Relaxed point defects in Cd2Ti3O8 (C2/m)

Each is one defect in a periodic cell, named by the atoms that it adds and removes. Nearby atoms may have rearranged, and its site needn't be the most stable one. Unless it was free, the lattice is the bulk crystal's, which may come from another functional.

One O vacancy (Cd12O47Ti18), relaxed in HSE06:
77
Lattice="3.5925 0 -9.4398 9.0857 9.0502 -9.488 9.0857 -9.0502 -9.488" pbc="T T T"
O 19.676 0.149 -25.56
Ti 19.851 -0.103 -23.671
O 18.586 -1.35 -23.222
O 18.676 1.354 -23.202
Cd 16.547 0.01 -22.892
O 17.789 0.021 -20.901
Cd 16.025 3.097 -19.773
Cd 16.024 -2.998 -19.705
O 14.007 -4.338 -19.435
O 13.981 -1.675 -19.433
O 14.025 1.703 -19.406
O 13.984 4.389 -19.431
Ti 18.175 -0.011 -19.041
Ti 12.737 3.048 -18.891
O 16.775 -1.28 -18.463
O 16.826 1.386 -18.548
Cd 14.78 -0.002 -18.206
O 13.019 -3.009 -17.025
O 13.06 3.05 -17.016
O 13.009 -6.013 -16.877
O 12.997 0.01 -16.834
O 12.997 6.085 -16.837
Ti 11.749 -7.408 -16.737
Ti 11.819 -4.582 -16.568
Ti 11.769 -1.385 -16.569
Ti 11.772 1.431 -16.558
Ti 11.738 4.649 -16.555
Ti 11.833 7.475 -16.587
O 10.588 -6.028 -16.301
O 10.561 0.029 -16.28
O 10.569 6.087 -16.287
O 10.515 -3.001 -16.129
O 10.558 3.055 -16.112
Cd 14.205 -3.073 -15.009
Cd 14.256 3.032 -15.014
O 12.21 -4.359 -14.722
O 12.222 -1.68 -14.715
O 12.293 1.715 -14.718
O 12.274 4.388 -14.719
Ti 10.862 -3.007 -14.224
Ti 10.935 3.047 -14.164
O 9.571 -4.35 -13.714
O 9.541 -1.655 -13.726
O 9.709 1.66 -13.704
O 9.617 4.375 -13.739
Cd 7.512 -2.992 -13.407
O 11.223 -2.993 -12.293
O 11.258 3.06 -12.271
O 11.212 -6.042 -12.098
O 11.208 0.002 -12.054
O 11.177 6.033 -12.101
Ti 9.962 -7.421 -11.854
Ti 10.038 -4.616 -11.859
Ti 9.994 -1.382 -11.867
Ti 9.839 4.573 -11.888
Ti 9.951 1.449 -11.849
Ti 10.024 7.393 -11.823
O 8.774 -6.022 -11.606
O 8.752 0.029 -11.614
O 8.718 6.043 -11.618
O 8.704 -3.012 -11.416
O 8.754 3.019 -11.407
Cd 6.976 0.046 -10.24
O 4.876 -1.363 -9.928
O 4.939 1.316 -9.947
Ti 9.045 -3.001 -9.535
O 7.725 -4.329 -8.999
O 7.724 -1.655 -8.995
O 7.746 1.712 -8.972
O 7.744 4.38 -8.974
Cd 5.731 -3.029 -8.69
Cd 5.752 3.026 -8.724
O 3.931 0.032 -7.558
Cd 5.08 0.105 -5.478
O 3.132 -1.268 -5.215
Cd 3.552 2.504 -4.417
O 2.132 -0.053 -2.806
